Relaxed surfaces of BeZnSi2P4 (I-4)

Miller indices refer to the conventional cell with roughly a = 5.3 Å, c = 10.4 Å. A slab's termination, or an adsorbate's site, needn't be the most stable one. Unless it was free, the lattice is the bulk crystal's, which may come from another functional.

A (110) slab (3 Be, 12 P, 6 Si and 3 Zn atoms), relaxed in r2SCAN with the first 8 atoms held:
24
Lattice="6.3682 0 0 -2.0525 6.0284 0 0 0 23.302" pbc="T T F"
Zn 3.184 0 10.717
Si -1.026 3.014 10.717
P 1.118 3.692 10.677
P 5.392 0.766 10.758
P 4.268 3.833 12.517
Be 0 0 12.571
P 2.063 0.753 12.625
Si 2.158 3.014 12.571
P 1.316 3.687 6.808
P 5.386 0.587 6.93
Zn -0.738 2.87 7.374
Si 1.39 5.712 7.453
Si -0.001 0.004 8.85
P 2.099 0.85 8.758
Be 2.137 3.061 8.803
P 4.201 3.777 8.929
P 5.317 0.742 14.382
P 1.165 3.781 14.446
Si 3.19 0.006 14.459
Zn 5.286 3.098 14.549
Be 2.45 2.877 15.879
Si -1.823 5.704 15.855
P 2.173 0.715 16.327
P 4.254 3.734 16.649

A (100) slab (4 Be, 16 P, 8 Si and 4 Zn atoms), relaxed in r2SCAN:
32
Lattice="5.2425 0 0 0 10.3562 0 0 0 24.4054" pbc="T T F"
P 3.294 1.613 7.049
P 1.721 3.284 7.091
Si 5.184 2.457 8.287
Si 2.309 10.306 8.387
Zn 0.637 8.514 8.457
Be 2.369 4.694 8.568
P 4.058 3.969 9.517
P 1.393 6.434 9.478
P 3.915 9.194 9.594
P 1.078 1.214 9.767
Si 2.694 7.757 10.834
Zn 2.588 2.62 10.851
Si 0.045 5.239 10.888
Be 5.154 10.328 10.995
P 1.333 9.113 12.119
P 3.941 1.274 12.229
P 3.922 6.452 12.176
P 1.288 3.934 12.287
Be 2.71 5.15 13.411
Si 2.577 0.061 13.518
Si 5.17 2.579 13.571
Zn 0.033 7.798 13.554
P 1.543 6.392 14.638
P 3.949 4.016 14.811
P 1.228 1.256 14.928
P 3.805 9.147 14.889
Be 0.253 9.872 15.837
Zn 1.984 3.336 15.949
Si 0.312 5.128 16.019
Si 2.68 7.635 16.119
P 0.901 8.462 17.314
P 4.57 6.791 17.356

A (102) slab (6 Be, 24 P, 12 Si and 6 Zn atoms), relaxed in r2SCAN with the first 16 atoms held:
48
Lattice="5.2425 0 0 0 14.7372 0 0 0 23.282" pbc="T T F"
Si 0 3.639 10.7
P 1.377 5.435 10.668
Zn 0 7.323 10.7
P 1.32 9.251 10.692
Be 0 11.007 10.7
P 1.244 12.818 10.654
Si 0 14.692 10.7
P 1.301 1.788 10.786
P 3.942 0.018 12.534
Be 2.621 1.774 12.542
P 3.865 3.584 12.496
Si 2.621 5.458 12.542
Si 2.621 9.142 12.542
P 3.999 10.939 12.51
Zn 2.621 12.827 12.542
P 3.922 7.291 12.628
P 1.277 1.813 6.686
P 1.541 13.045 6.826
P 1.411 9.092 6.927
P 1.424 5.475 6.951
Zn 0.33 11.166 7.347
Si 0.372 3.58 7.44
Be 0.363 14.728 7.395
Si 0.333 7.29 7.565
Zn 2.545 1.808 8.749
P 3.796 7.293 8.827
Si 2.607 9.231 8.829
Si 2.556 12.888 8.766
P 3.975 14.679 8.818
P 3.925 3.734 8.868
Be 2.636 5.478 8.857
P 3.901 11.048 8.929
P 1.314 1.719 14.311
P 1.3 5.531 14.381
Be 5.217 7.31 14.424
P 1.233 9.088 14.363
Si 0.008 14.602 14.386
Zn 5.207 3.611 14.452
Si 5.17 10.956 14.484
P 1.29 12.775 14.469
Si 2.951 1.728 15.751
Si 3.02 5.478 15.806
Be 2.953 12.778 15.779
Zn 3.005 9.071 15.894
P 4.025 14.629 16.278
P 4.21 7.127 16.429
P 4.054 11.071 16.366
P 3.886 3.557 16.523

A (211) slab (5 Be, 20 P, 10 Si and 5 Zn atoms), relaxed in r2SCAN with the first 14 atoms held:
40
Lattice="6.3682 0 0 -0.1054 9.773 0 0 0 25.0618" pbc="T T F"
Be 0 0 10.66
P 1.013 5.639 11.012
Si 5.237 6.281 11.232
P 6.321 2.011 11.543
Si 4.21 2.789 11.804
P 5.286 8.377 12.047
Zn 3.079 9.07 12.375
P 4.116 4.902 12.611
Be 2.052 5.578 12.947
P 3.171 1.444 13.299
Si 1.026 2.086 13.519
P 2.005 7.589 13.83
Si 6.263 8.367 14.09
P 1.076 4.182 14.334
P 1.874 0.184 7.113
P 1.394 7.703 7.315
P -0.008 3.566 7.719
Si 0.116 1.432 7.831
Zn 5.608 7.607 8.115
Be 4.545 4.011 8.718
P 5.062 9.749 8.764
Si 3.073 0.66 9.007
P 4.185 6.145 9.2
Si 2.042 7.091 9.471
P 3.168 2.782 9.746
Zn 0.933 3.517 9.997
P 1.939 9.105 10.44
Zn 5.227 4.847 14.672
P 6.236 0.698 14.885
Be 4.149 1.258 15.31
P 5.133 7.064 15.51
Si 2.986 7.757 15.874
P 4.116 3.283 16.147
Si 2.093 4.243 16.421
Zn 1.322 0.89 16.693
P 3.259 9.708 16.834
Be -0.012 6.29 17.01
P 2.06 6.291 17.316
Si 5.669 4.192 17.399
P 0.994 2.901 17.848
